Relaxed surfaces of TaNaB2O6 (R-3)

Miller indices refer to the conventional cell with roughly a = 4.8 Å, c = 16.0 Å. A slab's termination, or an adsorbate's site, needn't be the most stable one. Unless it was free, the lattice is the bulk crystal's, which may come from another functional.

A (0001) slab (12 B, 6 Na, 36 O and 6 Ta atoms), relaxed in r2SCAN+rVV10:
60
Lattice="4.8861 0 0 0 8.463 0 0 0 30.4298" pbc="T T F"
Na 4.875 8.452 7.885
O 0.915 1.79 8.813
O 3.57 2.516 8.846
O 2.844 8.355 8.803
B 0.014 2.825 8.857
O 0.437 4.11 8.915
O 3.346 6.054 8.92
O 1.084 6.789 8.879
B 2.423 7.048 8.892
Ta 2.454 1.45 10.019
Ta 4.869 5.603 10.044
O 1.361 0.23 11.145
O 4.017 1.048 11.149
O 1.944 2.95 11.166
B 2.429 4.241 11.195
O 3.784 4.445 11.215
O 1.566 5.297 11.207
O 4.418 7.174 11.205
B 0.011 8.45 11.183
Na 4.884 2.814 12.635
Na 2.442 7.058 12.613
O 3.32 0.355 14.06
O 1.092 1.178 14.059
B 2.444 1.41 14.058
O 2.918 2.697 14.058
O 0.872 4.583 14.068
O 3.532 5.416 14.068
B 4.885 5.642 14.063
O 0.48 6.926 14.072
Ta 0 0 15.215
Ta 2.443 4.232 15.215
O 4.406 1.537 16.358
B 0.001 2.821 16.366
O 1.354 3.047 16.362
O 4.015 3.88 16.362
O 1.968 5.766 16.372
B 2.442 7.053 16.372
O 3.794 7.285 16.371
O 1.566 8.108 16.37
Na 2.444 1.405 17.816
Na 0.002 5.649 17.794
B 4.876 0.013 19.247
O 0.468 1.289 19.225
O 3.321 3.166 19.222
O 1.102 4.018 19.215
B 2.457 4.222 19.235
O 2.942 5.513 19.264
O 0.869 7.415 19.281
O 3.525 8.233 19.285
Ta 0.017 2.86 20.386
Ta 2.432 7.013 20.411
B 2.463 1.415 21.537
O 1.54 2.409 21.51
O 4.449 4.353 21.514
O 2.042 0.108 21.627
O 3.803 1.674 21.551
B 4.872 5.638 21.572
O 1.317 5.947 21.584
O 3.971 6.673 21.617
Na 0.011 0.011 22.545

A (0001) slab (16 B, 8 Na, 48 O and 8 Ta atoms), relaxed in r2SCAN+rVV10 with the first 22 atoms held:
80
Lattice="4.8861 0 0 0 8.463 0 0 0 35.6064" pbc="T T F"
Ta 0 0 15.215
Ta 2.443 4.232 15.215
O 4.408 1.535 16.365
B 0 2.821 16.369
O 1.353 3.05 16.365
O 4.012 3.878 16.365
O 1.965 5.767 16.365
B 2.443 7.053 16.369
O 3.796 7.281 16.365
O 1.569 8.11 16.365
Na 2.443 1.411 17.803
Na 0 5.642 17.803
B 0 0 19.238
O 0.478 1.286 19.241
O 3.317 3.174 19.241
O 1.09 4.003 19.241
B 2.443 4.232 19.238
O 2.921 5.517 19.241
O 0.874 7.406 19.241
O 3.534 8.234 19.241
Ta 0 2.821 20.392
Ta 2.443 7.053 20.392
Na 4.875 8.452 7.885
O 0.915 1.79 8.813
O 3.57 2.516 8.846
O 2.844 8.355 8.803
B 0.014 2.825 8.857
O 0.437 4.11 8.915
O 3.346 6.054 8.92
O 1.084 6.789 8.879
B 2.423 7.048 8.892
Ta 2.454 1.45 10.019
Ta 4.869 5.603 10.044
O 1.361 0.23 11.145
O 4.017 1.048 11.149
O 1.944 2.95 11.166
B 2.429 4.241 11.195
O 3.784 4.445 11.215
O 1.566 5.297 11.207
O 4.418 7.174 11.205
B 0.011 8.45 11.183
Na 4.884 2.814 12.635
Na 2.442 7.058 12.613
O 3.32 0.355 14.06
O 1.092 1.178 14.059
B 2.444 1.41 14.058
O 2.918 2.697 14.058
O 0.872 4.583 14.068
O 3.532 5.416 14.068
B 4.885 5.642 14.063
O 0.48 6.926 14.072
O 1.963 0.127 21.534
B 2.444 1.411 21.543
O 3.797 1.636 21.538
O 1.571 2.469 21.538
O 4.411 4.355 21.548
B 4.886 5.643 21.549
O 1.351 5.875 21.547
O 4.009 6.698 21.546
Na 2.446 4.238 22.971
Na 0.001 8.457 22.993
O 0.878 1.755 24.399
O 3.546 2.608 24.391
B 0.014 2.812 24.412
O 0.499 4.102 24.441
B 2.433 7.065 24.424
O 2.911 8.342 24.401
O 3.312 6.005 24.458
O 1.082 6.822 24.461
Ta 2.46 1.45 25.563
Ta 4.875 5.602 25.588
B 0.02 0.005 26.714
O 1.359 0.264 26.727
O 3.983 0.999 26.686
O 2.006 2.943 26.691
B 2.429 4.228 26.749
O 3.76 4.536 26.761
O 1.528 5.262 26.794
O 4.486 7.161 26.803
Na 2.454 7.063 27.721
